Relaxed structures from a DFT study of these cases:
- (benzene)(1,3-cyclohexadiene)ruthenium adsorbed on a full inhibitor layer of acetic acid (bound by AcOH → C2H3O2* + ½ H2; 5.6 per nm²) on bare TiN(100)
- the reaction [C2H3O2]* + Ru(C6H6)(chd) → [C2H3O2]Ru(C6H6)* + chd (Ru(C6H6)(chd) = (benzene)(1,3-cyclohexadiene)ruthenium) at a full inhibitor layer of acetic acid (bound by AcOH → C2H3O2* + ½ H2; 5.6 per nm²) on bare TiN(100)
- the reaction Ru(C6H6)(chd) → Ru(chd)* + C6H6* (Ru(C6H6)(chd) = (benzene)(1,3-cyclohexadiene)ruthenium) at a full inhibitor layer of acetic acid (bound by AcOH → C2H3O2* + ½ H2; 5.6 per nm²) on bare TiN(100)
- (benzene)(1,3-cyclohexadiene)ruthenium adsorbed on a full inhibitor layer of acetic acid (bound by AcOH → C2H3O2* + ½ H2; 5.6 per nm²), less one molecule per cell, on bare TiN(100)
- the reaction Ru(C6H6)(chd) → Ru(chd)* + C6H6* (Ru(C6H6)(chd) = (benzene)(1,3-cyclohexadiene)ruthenium) at a full inhibitor layer of acetic acid (bound by AcOH → C2H3O2* + ½ H2; 5.6 per nm²), less one molecule per cell, on bare TiN(100)
- the reaction [C2H3O2]* + Ru(C6H6)(chd) → [C2H3O2]Ru(C6H6)* + chd (Ru(C6H6)(chd) = (benzene)(1,3-cyclohexadiene)ruthenium) at a full inhibitor layer of acetic acid (bound by AcOH → C2H3O2* + ½ H2; 5.6 per nm²), less one molecule per cell, on bare TiN(100)

They can include metastable forms and reference structures, such as a clean host or a free molecule. Learned potentials proposed many of the starting structures, and made any amorphous part.

A slab (C30H41N80O18RuTi80), relaxed in r2SCAN+rVV10 with the first 80 atoms held:
250
Lattice="13.3585 0 0 0 13.3585 0 0 0 27.5" pbc="T T F"
N 0 0 6
N 6.679 0 6
Ti 4.676 0.668 6
Ti 11.355 0.668 6
N 2.672 1.336 6
N 9.351 1.336 6
Ti 0.668 2.004 6
Ti 7.347 2.004 6
N 5.343 2.672 6
N 12.023 2.672 6
Ti 3.34 3.34 6
Ti 10.019 3.34 6
N 1.336 4.008 6
N 8.015 4.008 6
Ti 6.011 4.676 6
Ti 12.691 4.676 6
N 4.008 5.343 6
N 10.687 5.343 6
Ti 2.004 6.011 6
Ti 8.683 6.011 6
N 0 6.679 6
N 6.679 6.679 6
Ti 4.676 7.347 6
Ti 11.355 7.347 6
N 2.672 8.015 6
N 9.351 8.015 6
Ti 0.668 8.683 6
Ti 7.347 8.683 6
N 5.343 9.351 6
N 12.023 9.351 6
Ti 3.34 10.019 6
Ti 10.019 10.019 6
N 1.336 10.687 6
N 8.015 10.687 6
Ti 6.011 11.355 6
Ti 12.691 11.355 6
N 4.008 12.023 6
N 10.687 12.023 6
Ti 2.004 12.691 6
Ti 8.683 12.691 6
Ti 0 0 8.112
Ti 6.679 0 8.112
N 4.676 0.668 8.112
N 11.355 0.668 8.112
Ti 2.672 1.336 8.112
Ti 9.351 1.336 8.112
N 0.668 2.004 8.112
N 7.347 2.004 8.112
Ti 5.343 2.672 8.112
Ti 12.023 2.672 8.112
N 3.34 3.34 8.112
N 10.019 3.34 8.112
Ti 1.336 4.008 8.112
Ti 8.015 4.008 8.112
N 6.011 4.676 8.112
N 12.691 4.676 8.112
Ti 4.008 5.343 8.112
Ti 10.687 5.343 8.112
N 2.004 6.011 8.112
N 8.683 6.011 8.112
Ti 0 6.679 8.112
Ti 6.679 6.679 8.112
N 4.676 7.347 8.112
N 11.355 7.347 8.112
Ti 2.672 8.015 8.112
Ti 9.351 8.015 8.112
N 0.668 8.683 8.112
N 7.347 8.683 8.112
Ti 5.343 9.351 8.112
Ti 12.023 9.351 8.112
N 3.34 10.019 8.112
N 10.019 10.019 8.112
Ti 1.336 10.687 8.112
Ti 8.015 10.687 8.112
N 6.011 11.355 8.112
N 12.691 11.355 8.112
Ti 4.008 12.023 8.112
Ti 10.687 12.023 8.112
N 2.004 12.691 8.112
N 8.683 12.691 8.112
N 0.009 0.001 10.241
Ti 4.679 0.672 10.221
Ti 11.364 0.655 10.231
Ti 0.668 2.014 10.228
Ti 7.348 1.997 10.22
N 5.346 2.673 10.245
Ti 3.343 3.347 10.222
Ti 10.02 3.344 10.243
N 8.015 4.003 10.25
Ti 6.011 4.679 10.208
Ti 12.694 4.686 10.244
Ti 1.999 6.011 10.229
Ti 8.681 6.007 10.223
N 6.673 6.681 10.249
Ti 11.359 7.34 10.227
Ti 4.663 7.358 10.224
Ti 0.669 8.683 10.23
Ti 7.341 8.678 10.222
N 12.021 9.348 10.249
Ti 3.342 10.024 10.236
Ti 10.009 10.007 10.214
N 1.341 10.69 10.249
Ti 6.007 11.356 10.217
Ti 12.692 11.352 10.212
Ti 2.017 12.7 10.216
Ti 8.675 12.681 10.232
N 2.675 1.345 10.25
N 9.359 1.328 10.273
N 12.022 2.67 10.275
N 1.335 4.01 10.261
N 10.686 5.343 10.255
N 4.006 5.35 10.251
N 0.002 6.681 10.262
N 2.667 8.02 10.259
N 9.349 8.008 10.254
N 5.341 9.354 10.256
N 8.01 10.682 10.251
N 4.01 12.026 10.255
N 10.682 12.016 10.252
N 6.68 13.357 10.254
N 6.004 4.681 12.233
N 6.01 11.356 12.248
N 12.689 11.353 12.236
N 4.672 0.705 12.284
N 11.379 0.651 12.325
Ti 9.344 1.31 12.32
N 0.656 1.992 12.307
N 7.368 1.974 12.309
Ti 5.353 2.676 12.341
Ti 12.022 2.682 12.327
N 10.003 3.341 12.337
N 3.369 3.361 12.293
Ti 8.001 4.004 12.344
N 2.017 5.994 12.295
N 8.648 5.997 12.294
N 4.656 7.38 12.287
N 11.374 7.361 12.297
N 7.352 8.649 12.286
N 0.655 8.717 12.304
Ti 12.023 9.357 12.337
N 9.99 10.002 12.288
Ti 1.341 10.697 12.341
Ti 10.667 11.985 12.342
N 2.032 12.717 12.298
Ti 0.056 13.341 12.308
Ti 2.678 1.367 12.359
Ti 1.342 4 12.376
N 12.689 4.671 12.38
Ti 4.013 5.35 12.354
Ti 10.676 5.363 12.358
Ti 0.007 6.682 12.38
Ti 6.668 6.675 12.353
Ti 2.657 8.034 12.376
Ti 9.341 7.998 12.36
Ti 5.337 9.361 12.368
N 3.341 10.031 12.368
Ti 8.008 10.673 12.358
Ti 4.009 12.046 12.367
N 8.673 12.673 12.361
Ti 6.68 13.35 12.366
H 11.348 3.513 14.347
O 2.587 1.687 14.405
O 5.622 2.843 14.387
O 1.581 3.701 14.405
O 7.612 3.891 14.376
O 4.309 5.562 14.382
O 10.478 5.672 14.382
O 6.315 6.577 14.382
O 0.319 6.864 14.395
O 9.452 7.673 14.405
O 2.329 7.874 14.403
O 5.697 9.508 14.393
O 11.774 9.652 14.402
O 7.728 10.475 14.38
O 1.184 11.074 14.381
O 10.864 11.696 14.385
O 4.311 12.279 14.39
O 0.079 13.028 14.376
O 6.342 13.244 14.392
Ru 11.262 0.599 14.493
H 9.089 2.478 14.671
C 5.252 6.188 14.945
C 2.192 2.747 14.969
C 11.296 2.66 15.025
C 6.626 3.349 14.958
C 9.923 6.644 14.968
C 1.316 7.383 14.976
C 6.733 9.951 14.961
C 11.188 10.599 14.969
C 0.703 12.069 14.964
C 5.285 12.845 14.964
C 9.974 2.084 15.151
H 13.089 3.263 16.016
H 9.031 0.354 16.117
C 9.924 0.971 16.05
C 12.086 2.933 16.287
C 2.522 2.918 16.425
C 5.073 6.537 16.395
H 4.598 7.522 16.413
C 10.805 10.434 16.411
C 0.918 12.183 16.442
C 5.169 13.099 16.438
C 6.696 3.263 16.457
H 3.501 3.404 16.456
C 9.84 6.549 16.466
C 1.283 7.395 16.478
H 10.426 9.422 16.546
C 6.814 9.838 16.457
C 11.174 0.628 16.643
H 4.727 0.735 16.554
H 1.688 12.945 16.592
H 7.245 2.35 16.707
H 9.509 5.548 16.742
H 7.382 8.931 16.684
H 10.049 11.163 16.692
H 11.618 3.779 16.808
H 1.414 6.369 16.831
H 0.304 7.737 16.814
H 1.269 11.237 16.846
H 2.597 1.956 16.929
H 5.703 3.187 16.896
H 1.801 3.565 16.92
H 7.244 4.111 16.866
H 4.413 5.828 16.891
H 6.034 6.608 16.902
H 10.843 6.688 16.877
H 9.169 7.302 16.875
H 2.071 8.025 16.882
H 5.823 9.752 16.898
H 7.35 10.69 16.872
H 4.51 12.37 16.908
H 0.014 12.52 16.943
H 6.147 13.107 16.917
H 11.688 10.551 17.044
H 13.135 1.274 17.195
C 12.121 1.684 17.173
H 11.212 13.029 17.159
H 11.872 1.928 18.215
H 8.767 1.617 18.701
H 9.382 12.59 18.683
C 8.403 12.889 19.04
C 8.058 0.877 19.055
C 6.805 1.267 19.514
H 6.535 2.317 19.526
H 7.768 10.883 19.477
C 7.497 11.932 19.485
C 6.241 12.323 19.939
C 5.896 0.311 19.954
H 4.918 0.615 20.308
H 5.533 11.577 20.281
